Relaxed structures from a DFT study of a free-standing (001) film of 6 cation layers cut from tetragonal (P42/nmc) Hf0.5Zr0.5O2; indexed on a 3.6 × 3.6 × 5.2 Å cell, Hf and Zr in alternate planes, with 2 × (O replaced by 2 F) on each face per 26 Å² cell

They can include metastable forms, forms that only their symmetry keeps from distorting, and reference structures, such as a clean host or a free molecule. Many lattices were held, and may come from another functional. Learned potentials proposed many of the starting structures, and made any amorphous part.

A film (8 F, 6 Hf, 20 O and 6 Zr atoms), relaxed in r2SCAN+rVV10:
40
Lattice="5.0628 0 0 0 5.0632 0 0 0 28.9" pbc="T T F"
F 4.093 0.919 7.024
F 1.539 1.644 7.025
F 3.509 3.427 7.025
F 0.955 4.152 7.025
Zr 2.525 0.004 8.082
Hf 5.056 2.535 8.087
O 1.202 1.042 9.354
O 3.749 1.493 9.359
O 1.299 3.577 9.36
O 3.846 4.028 9.355
Hf 5.056 0.003 10.646
Zr 2.525 2.535 10.642
O 3.812 1.053 11.914
O 1.262 1.485 11.913
O 3.786 3.584 11.914
O 1.236 4.017 11.915
Zr 2.525 0.003 13.181
Hf 5.056 2.535 13.179
O 1.252 1.054 14.451
O 3.801 1.484 14.45
O 1.248 3.585 14.451
O 3.797 4.016 14.451
Hf 5.056 0.003 15.722
Zr 2.525 2.535 15.72
O 3.782 1.053 16.986
O 1.232 1.485 16.984
O 3.817 3.585 16.985
O 1.267 4.017 16.986
Zr 2.525 0.004 18.258
Hf 5.057 2.535 18.255
O 1.305 1.047 19.542
O 3.852 1.495 19.547
O 1.198 3.576 19.547
O 3.745 4.024 19.543
Hf 5.056 0.004 20.812
Zr 2.525 2.536 20.818
F 3.509 0.897 21.875
F 0.954 1.621 21.875
F 4.095 3.452 21.876
F 1.542 4.176 21.875

A film (8 F, 6 Hf, 20 O and 6 Zr atoms), relaxed in r2SCAN+rVV10:
40
Lattice="5.0628 0 0 0 5.0632 0 0 0 29.2" pbc="T T F"
F 1.186 3.695 6.983
O 3.743 4.306 7.191
F 0.617 1.182 7.521
F 3.054 1.793 7.681
Hf 4.724 2.929 8.126
Zr 2.252 4.989 8.231
O 0.977 3.703 9.519
O 3.546 3.946 9.697
F 4.322 1.521 9.777
O 1.736 0.998 9.975
Zr 2.54 2.562 10.924
Hf 0.097 5.026 10.983
O 3.633 1.283 12.148
O 1.428 3.791 12.114
O 3.992 3.831 12.28
O 1.061 1.218 12.366
Zr 2.539 0.026 13.473
Hf 5.033 2.523 13.523
O 3.952 1.169 14.692
O 1.081 3.899 14.665
O 1.402 1.34 14.838
O 3.634 3.724 14.804
Hf 0.005 0 16.029
Zr 2.522 2.541 16.047
O 3.763 1.471 17.276
O 1.273 3.612 17.265
O 1.183 1.069 17.38
O 3.853 4.01 17.363
Zr 2.527 0.01 18.578
Hf 5.051 2.541 18.573
O 3.792 1.049 19.826
O 1.247 4.041 19.819
O 1.23 1.523 19.894
O 3.807 3.567 19.884
Hf 5.057 0.016 21.127
Zr 2.523 2.545 21.157
F 1.526 0.893 22.217
F 4.084 1.632 22.19
F 0.962 3.462 22.188
F 3.519 4.2 22.209
